Relaxed crystal structures

MoTeSe (P63mc), relaxed in r2SCAN+rVV10:
{"group": "P6_3mc", "cell": {"a": 3.422, "c": 13.589}, "sites": [["Mo", "2b", "1/3", "2/3", 0.25], ["Se", "2b", "1/3", "2/3", 0.6321], ["Te", "2b", "1/3", "2/3", 0.8865]]}

InMo3Re3Se8 (R3), relaxed in r2SCAN+rVV10:
{"group": "R3", "cell": {"a": 9.589, "c": 11.878}, "sites": [["In", "3a", 0, 0, 0], ["Mo", "9b", 0.011, 0.1642, 0.4021], ["Re", "9b", 0.9883, 0.8362, 0.5854], ["Se", "9b", 0.3302, 0.2966, 0.4079], ["Se", "9b", 0.6775, 0.7086, 0.583], ["Se", "3a", 0, 0, 0.2356], ["Se", "3a", 0, 0, 0.7505]]}

PbMo4Re2Se8 (P-1), relaxed in r2SCAN+rVV10:
{"group": "P-1", "cell": {"a": 6.803, "b": 6.803, "c": 6.81, "alpha": 89.54, "beta": 89.32, "gamma": 89.66}, "sites": [["Pb", "1a", 0, 0, 0], ["Re", "2i", 0.419, 0.5615, 0.2446], ["Mo", "2i", 0.2426, 0.4221, 0.5647], ["Mo", "2i", 0.5568, 0.2421, 0.4198], ["Se", "2i", 0.7339, 0.3791, 0.1128], ["Se", "2i", 0.1217, 0.7442, 0.3777], ["Se", "2i", 0.3814, 0.1213, 0.7474], ["Se", "2i", 0.2367, 0.2478, 0.2432]]}

InMo3Re3Te8 (R3), relaxed in r2SCAN+rVV10:
{"group": "R3", "cell": {"a": 10.159, "c": 12.607}, "sites": [["In", "3a", 0, 0, 0], ["Mo", "9b", 0.0079, 0.156, 0.4083], ["Re", "9b", 0.9911, 0.8436, 0.5826], ["Te", "9b", 0.333, 0.3035, 0.4081], ["Te", "9b", 0.6754, 0.7019, 0.5852], ["Te", "3a", 0, 0, 0.2352], ["Te", "3a", 0, 0, 0.7537]]}

SnMo4Tc2Se8 (P-1), relaxed in r2SCAN+rVV10:
{"group": "P-1", "cell": {"a": 6.747, "b": 6.749, "c": 6.791, "alpha": 89.98, "beta": 89.07, "gamma": 89.89}, "sites": [["Sn", "1a", 0, 0, 0], ["Tc", "2i", 0.4198, 0.5613, 0.2404], ["Mo", "2i", 0.2405, 0.422, 0.5628], ["Mo", "2i", 0.5571, 0.2409, 0.4194], ["Se", "2i", 0.7391, 0.3769, 0.1146], ["Se", "2i", 0.1228, 0.7452, 0.3758], ["Se", "2i", 0.3763, 0.1216, 0.7466], ["Se", "2i", 0.2374, 0.245, 0.2398]]}

MoRuSi (F-43m), relaxed in r2SCAN+rVV10:
{"group": "F-43m", "cell": {"a": 5.768}, "sites": [["Mo", "4a", 0, 0, 0], ["Si", "4b", 0.5, 0.5, 0.5], ["Ru", "4c", 0.25, 0.25, 0.25]]}

CrMo7Te16 (P-6m2), relaxed in r2SCAN+rVV10:
{"group": "P-6m2", "cell": {"a": 7.104, "c": 14.147}, "sites": [["Cr", "1a", 0, 0, 0], ["Mo", "3j", 0.5001, 0.4999, 0], ["Mo", "3k", 0.1668, 0.8332, 0.5], ["Mo", "1f", "2/3", "1/3", 0.5], ["Te", "6n", 0.1644, 0.8356, 0.1254], ["Te", "2i", "2/3", "1/3", 0.1266], ["Te", "2g", 0, 0, 0.3736], ["Te", "6n", 0.5, 0.5, 0.3733]]}

InMo3Tc3Se8 (R3), relaxed in r2SCAN+rVV10:
{"group": "R3", "cell": {"a": 9.548, "c": 11.877}, "sites": [["In", "3a", 0, 0, 0], ["Mo", "9b", 0.0112, 0.1644, 0.4053], ["Tc", "9b", 0.9881, 0.8349, 0.589], ["Se", "9b", 0.3301, 0.2966, 0.4112], ["Se", "9b", 0.6778, 0.7086, 0.5857], ["Se", "3a", 0, 0, 0.2383], ["Se", "3a", 0, 0, 0.7507]]}
